Relaxed structures from a DFT study of the reaction Cu* + TiF4(g) → [1 Ti in Cu's place, with 3 F adsorbed]* + CuF(g) at a top Cu atom (originally bonded to 1 O) on bare Cu2O(111)

They can include metastable forms and reference structures, such as a clean host or a free molecule. Learned potentials proposed many of the starting structures, and made any amorphous part.

A slab (Cu63F3O32Ti), relaxed in r2SCAN+rVV10 with the first 48 atoms held:
99
Lattice="11.9648 0 0 -5.9824 10.3618 0 0 0 27.5" pbc="T T F"
O 3.5 1.739 6
O 9.482 1.739 6
O 0.509 6.92 6
O 6.491 6.92 6
Cu -1.04 2.603 6.627
Cu 4.942 2.603 6.627
Cu -4.031 7.784 6.627
Cu 1.951 7.784 6.627
Cu 3.378 0.077 6.687
Cu 9.361 0.077 6.687
Cu 2.124 2.662 6.716
Cu 8.107 2.662 6.716
Cu 0.387 5.258 6.687
Cu 6.369 5.258 6.687
Cu -0.867 7.843 6.716
Cu 5.116 7.843 6.716
O 0.505 3.472 7.111
O 6.487 3.472 7.111
O -2.486 8.653 7.111
O 3.496 8.653 7.111
Cu -2.011 4.684 7.224
Cu 3.971 4.684 7.224
Cu -5.002 9.865 7.224
Cu 0.98 9.865 7.224
O -0.15 0.395 8.472
O 5.833 0.395 8.472
O -3.141 5.576 8.472
O 2.841 5.576 8.472
Cu 0.05 3.676 8.914
Cu 6.032 3.676 8.914
Cu -2.941 8.857 8.914
Cu 3.041 8.857 8.914
Cu 1.334 1.229 9.211
Cu 4.325 1.218 9.158
Cu 7.316 1.229 9.211
Cu 10.307 1.218 9.158
Cu -1.658 6.41 9.211
Cu 1.334 6.399 9.158
Cu 4.325 6.41 9.211
Cu 7.316 6.399 9.158
Cu 2.772 3.872 9.252
Cu 8.754 3.872 9.252
Cu -0.219 9.053 9.252
Cu 5.763 9.053 9.252
O 2.842 2.11 9.836
O 8.824 2.11 9.836
O -0.149 7.291 9.836
O 5.833 7.291 9.836
O 5.677 3.789 10.73
O 2.53 9.021 10.717
O -0.129 3.822 10.756
O -3.041 9.126 10.761
Cu 5.853 1.915 11.217
Cu -3.169 7.359 11.337
Cu -4.666 9.827 11.316
Cu -1.478 10.214 11.301
Cu -0.21 2.071 11.383
Cu -1.654 4.688 11.378
Cu 7.175 4.678 11.366
Cu 4.099 9.775 11.387
Cu 1.365 4.717 11.47
Cu 4.247 4.742 11.451
Cu 2.729 7.312 11.485
Cu 8.589 1.975 11.645
Cu 3.045 2.013 11.654
Cu -0.156 7.211 11.66
Cu 5.906 7.343 11.653
Cu 0.971 9.878 11.676
O 11.67 0.275 11.865
O 8.735 5.562 11.859
O 2.807 5.608 12.154
Cu 5.764 0.881 13.3
Cu -0.948 9.003 13.266
O 3.007 1.98 13.487
O 8.656 2.015 13.479
O -0.234 7.166 13.486
O 6.025 7.46 13.473
Cu 0.369 0.307 13.571
Cu 1.36 2.793 13.592
Cu 10.264 2.874 13.621
Cu -0.265 5.352 13.617
Cu 4.362 8.238 13.633
Cu 8.587 0.202 13.727
Cu -2.965 5.642 13.68
Cu 6.008 5.639 13.74
Cu 1.358 8.032 13.736
Cu -4.256 8.205 13.697
Cu 4.489 2.976 13.834
Cu 7.147 2.976 13.827
Cu 3.229 0.208 14.027
O -0.147 3.621 14.081
O 2.825 8.88 14.29
O 5.817 3.998 14.434
O -2.614 8.755 14.418
F 1.303 0.32 15.101
O -2.566 5.975 15.395
Ti -2.254 7.615 15.884
F -0.538 7.872 16.318
F -3.326 8.035 17.227
